Relaxed structures from a DFT study of these cases:
- bis(cyclopentadienyl)dimethylhafnium adsorbed on AlN(0001), with NH2 on three in four of the top Al atoms and NH3 on the rest
- the reaction N-H* + HfCp2Me2 → N-Hf(C5H5)2Me* + CH4 (HfCp2Me2 = bis(cyclopentadienyl)dimethylhafnium) on AlN(0001), with NH2 on three in four of the top Al atoms and NH3 on the rest
- the reaction N-H* + HfCp2Me2 → N-Hf(C5H5)Me2* + CpH (HfCp2Me2 = bis(cyclopentadienyl)dimethylhafnium) on AlN(0001), with NH2 on three in four of the top Al atoms and NH3 on the rest

They can include metastable forms and reference structures, such as a clean host or a free molecule. Learned potentials proposed many of the starting structures, and made any amorphous part.

A slab (Al48C7H46HfN60), relaxed in r2SCAN+rVV10 with the first 57 atoms held:
162
Lattice="10.7517 0 0 -5.3759 9.3113 0 0 0 32.5" pbc="T T F"
H 1.787 0.009 6
H -0.886 1.552 6
H 1.786 3.095 6
H 7.163 3.113 6
H 4.49 4.656 6
H 1.787 6.216 6
H 7.163 6.199 6
H -0.885 7.759 6
H 1.787 9.303 6
N 7.169 0.002 7.022
N 4.48 1.552 7.023
N 9.854 1.552 7.022
N 1.793 3.106 7.022
N 7.169 3.103 7.022
N -0.896 4.656 7.023
N 4.478 4.656 7.022
N -3.583 6.209 7.023
N 1.793 6.206 7.022
N -0.897 7.76 7.023
N 4.48 7.759 7.023
N -3.583 9.31 7.023
Al 3.621 0.063 7.587
Al 0.896 1.552 7.617
Al 6.199 1.552 7.587
Al 3.62 3.04 7.587
Al -1.755 3.167 7.587
Al 0.823 4.656 7.587
Al 6.272 4.656 7.617
Al -1.755 6.144 7.587
Al 3.62 6.271 7.587
Al 0.896 7.76 7.617
Al 6.199 7.759 7.587
Al 3.621 9.248 7.587
N 3.584 0 9.482
N 8.96 0 9.482
N 0.896 1.552 9.482
N 6.272 1.552 9.482
N -1.792 3.104 9.482
N 3.584 3.104 9.482
N 0.896 4.656 9.482
N 6.272 4.656 9.482
N -1.792 6.208 9.482
N 3.584 6.208 9.482
N -4.48 7.759 9.482
N 0.896 7.759 9.482
Al 1.792 0 10.07
Al 7.168 0 10.07
Al -0.896 1.552 10.07
Al 4.48 1.552 10.07
Al 1.792 3.104 10.07
Al 7.168 3.104 10.07
Al -0.896 4.656 10.07
Al 4.48 4.656 10.07
Al -3.584 6.208 10.07
Al 1.792 6.208 10.07
Al -0.896 7.759 10.07
Al 4.48 7.759 10.07
N 1.787 0.009 11.949
N 1.786 3.1 11.948
N 4.487 4.653 11.948
N 1.787 6.211 11.947
N 7.167 6.2 11.948
N -0.891 7.762 11.948
N -0.895 1.553 11.953
N 4.48 1.552 11.959
N 7.168 3.105 11.951
N -0.895 4.656 11.951
N 4.481 7.762 11.961
N 1.793 9.306 11.953
Al 3.579 6.199 12.549
Al 8.958 0.009 12.568
Al 6.279 1.55 12.556
Al 0.89 1.557 12.59
Al -1.79 3.107 12.572
Al 3.574 3.109 12.556
Al 0.897 4.655 12.569
Al 6.276 4.652 12.58
Al -1.789 6.21 12.563
Al -4.466 7.76 12.554
Al 0.895 7.759 12.583
Al -1.8 9.305 12.562
N 3.567 0.001 14.443
N 6.275 1.543 14.443
N 3.576 3.109 14.436
N 0.907 4.657 14.444
N -1.79 6.22 14.433
N 3.585 6.197 14.423
N -4.461 7.754 14.431
N 8.96 0.003 14.466
N 0.876 1.563 14.473
N -1.793 3.11 14.45
N 6.281 4.64 14.467
N 0.899 7.766 14.463
Al 4.473 1.548 14.945
Al 4.496 7.747 14.939
Al -0.884 4.68 15.048
Al 1.77 0.005 15.089
Al 7.169 0.007 15.082
Al 9.835 1.565 15.097
Al 1.791 3.109 15.091
Al 7.18 3.079 15.067
Al 4.484 4.652 15.053
Al -3.571 6.199 15.06
Al 1.794 6.211 15.067
Al -0.901 7.767 15.082
N 1.65 0.056 16.92
N 4.487 1.684 16.861
N 1.869 3.055 16.933
N 4.548 4.552 16.912
N -0.828 4.654 16.883
N 1.934 6.301 16.931
N 7.093 6.27 16.926
N 4.538 7.617 16.854
N -0.871 7.958 16.923
N 7.18 0.006 16.984
N 9.716 1.655 17.003
N 7.288 2.974 16.953
H 4.512 2.709 17.078
H 3.705 7.07 17.143
H 5.421 7.121 17.109
H -0.907 2.673 17.159
H 8.035 3.624 17.194
H 2.339 8.484 17.22
H 0.857 8.97 17.22
H -0.177 1.22 17.34
H 3.627 1.307 17.254
H 0.068 4.829 17.312
H 5.327 5.056 17.315
H 1.906 5.37 17.338
H -2.912 6.847 17.3
H -1.636 8.5 17.308
H 4.543 8.515 17.322
H 1.727 0.956 17.38
H 5.262 1.267 17.368
H 6.46 3.356 17.403
H 3.74 4.921 17.398
H -1.513 5.145 17.438
H 7.168 5.397 17.432
H 1.182 6.817 17.374
H 1.041 3.109 17.507
H 2.66 3.327 17.493
H -0.776 7.125 17.49
H -3.734 8.605 17.577
Hf 8.032 1.46 18.642
H 5.381 2.71 19.085
H 3.028 7.571 19.052
H 5.345 8.997 19.067
H 8.001 4.365 19.151
H 5.195 0.996 19.466
C 5.909 1.831 19.471
H -1.124 3.772 19.459
C 8.565 3.512 19.553
C 3.24 8.465 19.618
C 4.444 9.212 19.621
C 9.677 0.953 20.55
H 6.081 2.045 20.531
C 2.36 9.062 20.543
H 8.354 3.507 20.627
H -0.337 1.707 20.776
H 1.354 8.739 20.761
C 8.395 0.853 21.122
H 7.973 1.533 21.844

A slab (Al48C7H46HfN60), relaxed in r2SCAN+rVV10 with the first 57 atoms held:
162
Lattice="10.7517 0 0 -5.3759 9.3113 0 0 0 32.5" pbc="T T F"
H 1.787 0.009 6
H -0.886 1.552 6
H 1.786 3.095 6
H 7.163 3.113 6
H 4.49 4.656 6
H 1.787 6.216 6
H 7.163 6.199 6
H -0.885 7.759 6
H 1.787 9.303 6
N 7.169 0.002 7.022
N 4.48 1.552 7.023
N 9.854 1.552 7.022
N 1.793 3.106 7.022
N 7.169 3.103 7.022
N -0.896 4.656 7.023
N 4.478 4.656 7.022
N -3.583 6.209 7.023
N 1.793 6.206 7.022
N -0.897 7.76 7.023
N 4.48 7.759 7.023
N -3.583 9.31 7.023
Al 3.621 0.063 7.587
Al 0.896 1.552 7.617
Al 6.199 1.552 7.587
Al 3.62 3.04 7.587
Al -1.755 3.167 7.587
Al 0.823 4.656 7.587
Al 6.272 4.656 7.617
Al -1.755 6.144 7.587
Al 3.62 6.271 7.587
Al 0.896 7.76 7.617
Al 6.199 7.759 7.587
Al 3.621 9.248 7.587
N 3.584 0 9.482
N 8.96 0 9.482
N 0.896 1.552 9.482
N 6.272 1.552 9.482
N -1.792 3.104 9.482
N 3.584 3.104 9.482
N 0.896 4.656 9.482
N 6.272 4.656 9.482
N -1.792 6.208 9.482
N 3.584 6.208 9.482
N -4.48 7.759 9.482
N 0.896 7.759 9.482
Al 1.792 0 10.07
Al 7.168 0 10.07
Al -0.896 1.552 10.07
Al 4.48 1.552 10.07
Al 1.792 3.104 10.07
Al 7.168 3.104 10.07
Al -0.896 4.656 10.07
Al 4.48 4.656 10.07
Al -3.584 6.208 10.07
Al 1.792 6.208 10.07
Al -0.896 7.759 10.07
Al 4.48 7.759 10.07
N 1.787 0.008 11.947
N 1.787 3.1 11.949
N 4.488 4.654 11.945
N 7.168 6.201 11.946
N -0.896 1.553 11.953
N 4.48 1.552 11.958
N 7.169 3.104 11.951
N -0.893 4.658 11.951
N 1.79 6.212 11.951
N -0.891 7.761 11.951
N 4.479 7.762 11.961
N 1.79 9.305 11.954
Al 8.954 0.009 12.567
Al 6.278 1.549 12.557
Al 0.89 1.555 12.584
Al -1.787 3.109 12.571
Al 3.578 3.112 12.555
Al 0.898 4.656 12.57
Al 6.275 4.652 12.577
Al -1.79 6.208 12.567
Al 3.583 6.197 12.556
Al -4.467 7.759 12.551
Al 0.894 7.757 12.59
Al -1.8 9.306 12.559
N 3.564 0.003 14.438
N 6.273 1.544 14.444
N -1.785 3.114 14.448
N 3.576 3.111 14.433
N 0.912 4.657 14.446
N -1.795 6.217 14.44
N 3.597 6.192 14.432
N -4.464 7.754 14.426
N 8.952 0.005 14.464
N 0.877 1.556 14.468
N 6.281 4.641 14.456
N 0.894 7.759 14.477
Al 4.474 1.556 14.947
Al 4.492 7.752 14.93
Al 1.77 0.001 15.075
Al 7.163 0.007 15.096
Al 9.831 1.565 15.089
Al 1.786 3.103 15.068
Al 7.183 3.083 15.061
Al 4.493 4.637 15.075
Al -0.879 4.684 15.063
Al -3.577 6.195 15.057
Al 1.805 6.206 15.076
Al -0.907 7.765 15.079
N 4.539 7.666 16.846
N 4.39 1.521 16.863
N 1.899 2.975 16.931
N 7.306 2.969 16.942
N 4.54 4.503 16.908
N -0.782 4.742 16.882
N 7.047 6.21 16.922
N 2.027 6.304 16.92
N -0.928 7.971 16.926
N -3.794 9.28 16.914
N 7.157 0.016 16.995
N 9.724 1.624 16.997
H 3.499 1.997 17.124
H 5.392 7.131 17.112
H 4.379 0.539 17.173
H -0.867 2.622 17.19
H 8.061 3.622 17.16
H 2.691 5.606 17.247
H 3.681 7.192 17.162
H 2.116 8.384 17.215
H 0.797 9.185 17.246
H -0.185 1.136 17.314
H 6.469 3.414 17.322
H 6.909 5.303 17.346
H -1.848 8.183 17.295
H 4.595 8.575 17.287
H 5.142 1.976 17.371
H 1.155 2.465 17.385
H 1.967 3.856 17.423
H 3.915 3.917 17.438
H 0.037 4.451 17.39
H -2.896 6.601 17.39
H -3.824 8.387 17.387
H 2.034 0.634 17.523
H -1.441 5.137 17.532
H 4.981 5.151 17.541
H 1.199 6.236 17.497
H -0.563 7.2 17.471
Hf 8.013 1.459 18.632
H 2.965 7.578 19.031
H 5.398 2.811 19.06
H 8.114 4.374 19.109
H 5.302 8.973 19.099
H 5.182 1.109 19.482
C 5.912 1.93 19.465
C 8.645 3.506 19.521
H -1.034 3.735 19.46
C 3.182 8.461 19.613
C 4.393 9.194 19.639
H 6.088 2.176 20.517
C 2.29 9.065 20.522
C 9.621 0.932 20.57
H 8.412 3.506 20.592
H 1.277 8.752 20.72
H -0.389 1.676 20.813
C 8.327 0.846 21.117
H 7.9 1.529 21.834

A slab (Al48C11H48HfN60), relaxed in r2SCAN+rVV10 with the first 57 atoms held:
168
Lattice="10.7517 0 0 -5.3759 9.3113 0 0 0 32.5" pbc="T T F"
H 1.787 0.009 6
H -0.886 1.552 6
H 1.786 3.095 6
H 7.163 3.113 6
H 4.49 4.656 6
H 1.787 6.216 6
H 7.163 6.199 6
H -0.885 7.759 6
H 1.787 9.303 6
N 7.169 0.002 7.022
N 4.48 1.552 7.023
N 9.854 1.552 7.022
N 1.793 3.106 7.022
N 7.169 3.103 7.022
N -0.896 4.656 7.023
N 4.478 4.656 7.022
N -3.583 6.209 7.023
N 1.793 6.206 7.022
N -0.897 7.76 7.023
N 4.48 7.759 7.023
N -3.583 9.31 7.023
Al 3.621 0.063 7.587
Al 0.896 1.552 7.617
Al 6.199 1.552 7.587
Al 3.62 3.041 7.587
Al -1.755 3.167 7.587
Al 0.823 4.656 7.587
Al 6.272 4.656 7.617
Al -1.755 6.144 7.587
Al 3.62 6.271 7.587
Al 0.896 7.76 7.617
Al 6.199 7.759 7.587
Al 3.621 9.248 7.587
N 3.584 0 9.482
N 8.96 0 9.482
N 0.896 1.552 9.482
N 6.272 1.552 9.482
N -1.792 3.104 9.482
N 3.584 3.104 9.482
N 0.896 4.656 9.482
N 6.272 4.656 9.482
N -1.792 6.207 9.482
N 3.584 6.207 9.482
N -4.48 7.759 9.482
N 0.896 7.759 9.482
Al 1.792 0 10.07
Al 7.168 0 10.07
Al -0.896 1.552 10.07
Al 4.48 1.552 10.07
Al 1.792 3.104 10.07
Al 7.168 3.104 10.07
Al -0.896 4.656 10.07
Al 4.48 4.656 10.07
Al -3.584 6.207 10.07
Al 1.792 6.207 10.07
Al -0.896 7.759 10.07
Al 4.48 7.759 10.07
N 1.79 0.003 11.944
N 7.163 3.11 11.946
N 7.164 6.202 11.949
N -0.888 7.756 11.949
N 1.792 9.306 11.949
N -0.891 1.552 11.951
N 4.477 1.556 11.961
N 1.789 3.106 11.951
N -0.892 4.657 11.952
N 4.479 4.651 11.956
N 1.792 6.21 11.955
N 4.48 7.757 11.959
Al 8.958 0.002 12.56
Al 0.903 1.555 12.566
Al 6.28 1.552 12.555
Al 3.573 3.109 12.577
Al 8.956 3.108 12.552
Al 0.898 4.66 12.575
Al 6.267 4.656 12.585
Al -1.794 6.208 12.565
Al 3.583 6.2 12.573
Al -4.473 7.759 12.559
Al 0.899 7.758 12.588
Al -1.795 9.302 12.553
N 8.966 0.01 14.449
N 0.905 1.557 14.442
N 6.279 1.551 14.431
N 8.952 3.107 14.424
N -1.797 6.204 14.439
N -4.471 7.764 14.438
N -1.799 9.299 14.426
N 3.555 3.095 14.477
N 0.901 4.661 14.462
N 6.261 4.652 14.464
N 3.596 6.2 14.458
N 0.907 7.761 14.469
Al 4.481 1.533 14.951
Al -0.889 1.581 15.008
Al -0.896 4.651 15.033
Al 4.49 7.765 14.981
Al 1.792 0.001 15.064
Al 7.171 0.01 15.089
Al 1.756 3.1 15.092
Al 7.169 3.103 15.068
Al 4.478 4.636 15.103
Al 1.806 6.217 15.094
Al 7.167 6.205 15.069
Al -0.895 7.748 15.071
N 7.094 0.005 16.936
N 4.563 1.424 16.872
N -0.794 1.62 16.892
N 7.221 3.171 16.909
N 4.517 4.477 16.937
N -0.995 4.583 16.915
N 7.011 6.22 16.928
N 1.933 6.292 16.936
N -0.844 7.65 16.909
N 4.534 7.675 16.922
N -3.707 9.296 16.899
N 1.573 3.186 17.005
H -2 4.367 17.024
H 5.427 0.889 17.098
H 0.028 1.005 17.05
H 9.171 1.084 17.246
H 1.737 4.187 17.156
H -0.908 5.568 17.202
H 5.365 7.082 17.161
H 3.657 7.254 17.246
H 3.783 0.919 17.286
H 4.623 2.352 17.296
H 7.01 5.255 17.251
H -0.054 8.147 17.305
H 6.336 3.367 17.363
H 2.611 5.736 17.44
H -2.963 6.63 17.432
H -1.655 7.992 17.409
H -3.769 8.412 17.384
H 1.909 8.419 17.371
H 4.663 8.563 17.391
H 7.756 2.557 17.501
H 3.759 4.155 17.522
H 5.085 5.09 17.507
H 1.104 6.385 17.509
H 1.896 0.682 17.598
H 7.353 0.735 17.579
H 2.302 2.73 17.558
Hf -0.266 3.167 18.476
H -0.271 6.35 18.874
H -2.407 4.713 19.13
H 9.402 0.579 19.282
H 3.577 0.527 19.51
H 8.155 1.811 19.485
H 4.635 3 19.537
C 9.236 1.623 19.584
C 3.029 1.45 19.656
C 3.591 2.757 19.686
C -0.476 5.703 19.713
C -1.542 4.73 19.789
C 1.673 1.545 19.954
C 2.584 3.661 19.995
H 1 0.716 20.123
C 1.362 2.934 20.146
H 2.686 4.728 20.131
H 9.427 1.667 20.66
H 0.548 3.281 20.788
C 0.068 5.84 20.987
C -1.633 4.346 21.166
H 0.907 6.471 21.25
H 8.41 3.635 21.566
C -0.649 5.011 21.881
H -0.433 4.883 22.932

A slab (Al48C11H48HfN60), relaxed in r2SCAN+rVV10 with the first 57 atoms held:
168
Lattice="10.7517 0 0 -5.3759 9.3113 0 0 0 32.5" pbc="T T F"
H 1.787 0.009 6
H -0.886 1.552 6
H 1.786 3.095 6
H 7.163 3.113 6
H 4.49 4.656 6
H 1.787 6.216 6
H 7.163 6.199 6
H -0.885 7.759 6
H 1.787 9.303 6
N 7.169 0.002 7.022
N 4.48 1.552 7.023
N 9.854 1.552 7.022
N 1.793 3.106 7.022
N 7.169 3.103 7.022
N -0.896 4.656 7.023
N 4.478 4.656 7.022
N -3.583 6.209 7.023
N 1.793 6.206 7.022
N -0.897 7.76 7.023
N 4.48 7.759 7.023
N -3.583 9.31 7.023
Al 3.621 0.063 7.587
Al 0.896 1.552 7.617
Al 6.199 1.552 7.587
Al 3.62 3.04 7.587
Al -1.755 3.167 7.587
Al 0.823 4.656 7.587
Al 6.272 4.656 7.617
Al -1.755 6.144 7.587
Al 3.62 6.271 7.587
Al 0.896 7.76 7.617
Al 6.199 7.759 7.587
Al 3.621 9.248 7.587
N 3.584 0 9.482
N 8.96 0 9.482
N 0.896 1.552 9.482
N 6.272 1.552 9.482
N -1.792 3.104 9.482
N 3.584 3.104 9.482
N 0.896 4.656 9.482
N 6.272 4.656 9.482
N -1.792 6.208 9.482
N 3.584 6.208 9.482
N -4.48 7.759 9.482
N 0.896 7.759 9.482
Al 1.792 0 10.07
Al 7.168 0 10.07
Al -0.896 1.552 10.07
Al 4.48 1.552 10.07
Al 1.792 3.104 10.07
Al 7.168 3.104 10.07
Al -0.896 4.656 10.07
Al 4.48 4.656 10.07
Al -3.584 6.208 10.07
Al 1.792 6.208 10.07
Al -0.896 7.759 10.07
Al 4.48 7.759 10.07
N 1.788 0.007 11.945
N 7.167 6.201 11.948
N -0.891 7.752 11.945
N 1.795 9.309 11.949
N -0.893 1.553 11.95
N 4.477 1.556 11.956
N 1.787 3.107 11.953
N 7.168 3.109 11.95
N 4.48 4.649 11.952
N -0.893 4.654 11.954
N 1.792 6.209 11.957
N 4.479 7.762 11.958
Al -1.791 9.302 12.546
Al 8.961 0.008 12.572
Al 0.894 1.558 12.569
Al 6.277 1.553 12.555
Al -1.791 3.105 12.568
Al 3.573 3.107 12.573
Al 0.893 4.658 12.578
Al 6.267 4.655 12.58
Al -1.792 6.202 12.572
Al 3.589 6.201 12.564
Al -4.472 7.758 12.552
Al 0.896 7.763 12.576
N 0.893 1.567 14.446
N 6.27 1.552 14.43
N 8.96 3.102 14.447
N 3.608 6.201 14.447
N -4.466 7.761 14.425
N 0.9 7.768 14.448
N -1.792 9.296 14.414
N 8.97 0.017 14.468
N 3.556 3.093 14.474
N 0.896 4.663 14.471
N 6.258 4.652 14.455
N -1.793 6.192 14.451
Al 1.794 0.005 15.03
Al 4.476 1.528 14.961
Al 1.812 6.232 15.046
Al 4.499 7.769 14.983
Al 7.164 0.007 15.083
Al -0.888 1.582 15.08
Al 1.758 3.101 15.082
Al 7.165 3.103 15.056
Al -0.896 4.644 15.075
Al 4.48 4.635 15.093
Al 7.165 6.203 15.065
Al -0.896 7.744 15.069
N 1.715 0.021 16.838
N 7.055 0.066 16.925
N 4.517 1.44 16.902
N 7.21 3.176 16.88
N 4.526 4.451 16.944
N 6.991 6.194 16.914
N 1.971 6.372 16.869
N -0.831 7.646 16.912
N 4.572 7.694 16.916
N -0.75 1.659 16.986
N 1.626 3.204 17.01
N -0.98 4.562 16.987
H 5.38 0.913 17.144
H 0.064 1.037 17.114
H 1.804 4.205 17.136
H -1.975 4.289 17.088
H 5.367 7.046 17.144
H 7.097 5.233 17.235
H -0.959 5.558 17.241
H 3.727 0.931 17.3
H 4.584 2.391 17.281
H 2.651 5.802 17.346
H 3.675 7.336 17.256
H -0.047 8.188 17.266
H 7.293 0.899 17.44
H 9.227 1.137 17.387
H 6.348 3.346 17.38
H 1.135 6.439 17.428
H -1.645 8.013 17.395
H -3.757 8.502 17.401
H 1.955 8.554 17.444
H 4.791 8.559 17.401
H 1.834 0.762 17.514
H 2.382 2.733 17.5
H 7.839 2.676 17.485
H 3.705 4.28 17.502
H 5.134 5.068 17.469
H -3.085 6.72 17.455
Hf -0.149 3.239 18.607
H -0.071 6.477 18.794
H 8.226 1.511 19.085
H 2.328 5.274 19.265
C 8.673 2.404 19.538
C 0.138 5.663 19.472
H 7.875 3.153 19.621
C 1.375 5.017 19.7
H -4.029 7.213 19.726
C 0.869 1.215 19.802
C -3.958 8.294 19.755
H -1.744 8.629 19.838
H 4.682 8.921 19.799
C -2.744 9.046 19.823
C -5.018 9.178 19.752
C 2.311 1.076 19.89
H 3.023 1.883 20.014
C -0.825 5.068 20.306
H -1.87 5.338 20.356
H 0.364 1.851 20.524
H 8.885 2.105 20.57
C 1.176 4.05 20.708
H 1.927 3.4 21.124
C -0.18 4.082 21.081
H -0.647 3.457 21.825
